Relaxed structures: Pnma NiGe(011) on I4/mmm Bi2O2Se(112)

1 cell of NiGe(011) on 1 of Bi2O2Se(112), with [100] along [1-10]; the film is strained by +3.4% and −0.2% in the plane and −1.8% along its normal. The learned potential PET-MAD placed the film on the substrate, for up to three pairs of terminations. DFT then relaxed up to 6 Å on each side of the interface, with the rest of the substrate held and the rest of the film rigid, and the same atoms of each slab alone.

The strained slab of Pnma NiGe(011) alone (16 Ge and 16 Ni atoms), relaxed in r2SCAN+rVV10:
32
Lattice="5.4935 0 0 0 6.7008 0 0 0 24" pbc="T T F"
Ge 5.492 0.229 6.798
Ge 0.73 3.58 6.798
Ni 4.547 2.231 7.707
Ni 1.675 5.581 7.707
Ni 1.646 1.548 7.931
Ni 4.576 4.899 7.932
Ge 3.441 0.192 8.495
Ge 2.781 3.542 8.495
Ge 0.068 1.689 9.693
Ge 0.661 5.039 9.693
Ni 1.793 0.309 10.39
Ni 4.429 3.659 10.39
Ni 1.738 3.086 10.69
Ni 4.484 6.437 10.69
Ge 3.421 1.7 11.51
Ge 2.801 5.05 11.51
Ge 0.045 3.328 12.482
Ge 0.682 6.678 12.482
Ni 1.735 1.945 13.289
Ni 4.487 5.295 13.288
Ni 4.543 1.363 13.604
Ni 1.681 4.714 13.605
Ge 3.418 3.336 14.304
Ge 2.805 6.687 14.303
Ge 0.682 1.484 15.465
Ge 0.047 4.835 15.467
Ni 4.393 0.12 16.069
Ni 1.831 3.469 16.07
Ni 4.439 2.805 16.31
Ni 1.788 6.155 16.309
Ge 2.736 1.461 17.132
Ge 3.492 4.81 17.131
